Relaxed structures: Au(111) on V2C(111) (ζ-Fe2N structure)

The metal film is strained to fit the substrate, and the learned potential PET-MAD placed it. DFT then relaxed the substrate's upper half and the film's two nearest planes, with the rest of the film rigid.

The substrate's slab alone (24 C and 48 V atoms), relaxed in r2SCAN+rVV10:
72
Lattice="3.7089 6.6322 0 -9.7399 6.6322 0 0 0 28.1226" pbc="T T F"
V -7.192 7.407 5.5
V -0.468 7.407 5.5
V -4.472 7.047 6.039
V 2.252 7.047 6.039
C -2.794 1.931 6.113
C -4.323 5.074 6.149
C 2.402 5.074 6.149
C -5.81 8.563 6.113
V -2.371 5.203 6.28
V -5.387 11.835 6.28
V -6.247 4.966 6.545
V 0.477 4.966 6.545
C 0.525 3.021 6.844
V -4.213 3.2 6.836
C -2.49 9.653 6.844
V -7.229 9.832 6.836
C -7.665 6.359 6.992
C -0.941 6.359 6.992
V -1.425 2.971 7.198
V -4.44 9.604 7.198
V -9.109 7.741 7.429
V -2.384 7.741 7.429
V -6.271 7.47 7.928
V 0.453 7.47 7.928
V -4.218 5.711 8.219
V 2.506 5.711 8.219
V -1.366 5.434 8.692
V -4.381 12.066 8.692
V 0.711 3.531 8.929
V -2.304 10.163 8.929
C -1.274 3.458 9.151
C -9.506 6.774 9.151
C -2.782 6.774 9.151
C -4.289 10.09 9.151
V -3.259 3.301 9.323
V -6.274 9.933 9.323
V -1.147 1.538 9.69
V -4.162 8.171 9.69
C -4.625 4.677 9.864
C 2.1 4.677 9.864
C -6.137 8.007 9.874
C 0.587 8.007 9.874
V -8.125 7.923 10.078
V -1.401 7.923 10.078
V -6.042 6.027 10.327
V 0.682 6.027 10.327
V -3.199 5.752 10.802
V -6.215 12.384 10.802
V -1.142 3.991 11.092
V -4.158 10.623 11.092
V -5.03 3.718 11.59
V 1.695 3.718 11.59
V -5.989 8.488 11.822
V 0.736 8.488 11.822
C -6.471 5.103 12.026
C 0.253 5.103 12.026
V -0.185 1.629 12.181
V -3.2 8.261 12.181
C -7.94 8.439 12.171
C -1.216 8.439 12.171
V -7.891 6.495 12.468
V -1.166 6.495 12.468
V -5.042 6.26 12.74
V 1.682 6.26 12.74
C -1.603 2.897 12.906
C -3.091 6.388 12.87
C -4.618 9.53 12.906
C -6.106 13.021 12.87
V -2.942 4.416 12.973
V -5.957 11.048 12.973
V -0.215 4.049 13.516
V -3.231 10.681 13.516

The strained film alone (48 Au atoms), relaxed in r2SCAN+rVV10:
48
Lattice="3.7089 6.6322 0 -9.7399 6.6322 0 0 0 28.1226" pbc="T T F"
Au -1.341 2.885 15.738
Au 1.519 3.99 15.738
Au -3.776 4.543 15.738
Au -0.916 5.648 15.738
Au -6.211 6.201 15.738
Au 1.943 6.754 15.739
Au -3.351 7.307 15.739
Au -8.646 7.859 15.738
Au -0.492 8.412 15.738
Au -5.786 8.965 15.738
Au -2.927 10.07 15.738
Au -5.362 11.728 15.739
Au -0.582 1.359 18.08
Au -3.016 3.018 18.08
Au -0.157 4.123 18.08
Au -5.452 4.676 18.08
Au 2.703 5.228 18.08
Au -2.592 5.781 18.08
Au -7.886 6.334 18.08
Au 0.268 6.886 18.08
Au -5.027 7.439 18.08
Au -2.167 8.544 18.08
Au -7.462 9.097 18.08
Au -4.602 10.202 18.08
Au 0.601 2.618 20.39
Au -1.834 4.276 20.39
Au 1.026 5.381 20.39
Au -4.269 5.934 20.39
Au -1.409 7.039 20.39
Au -6.704 7.592 20.39
Au 1.45 8.145 20.39
Au -3.844 8.697 20.39
Au -0.985 9.803 20.39
Au -6.279 10.355 20.39
Au -3.42 11.461 20.39
Au -5.855 13.119 20.39
Au -1.164 2.802 22.757
Au 1.696 3.907 22.757
Au -3.599 4.46 22.757
Au -0.739 5.566 22.757
Au -6.034 6.118 22.757
Au 2.12 6.671 22.757
Au -3.174 7.224 22.757
Au -8.469 7.776 22.757
Au -0.315 8.329 22.757
Au -5.609 8.882 22.757
Au -2.75 9.987 22.757
Au -5.185 11.645 22.757
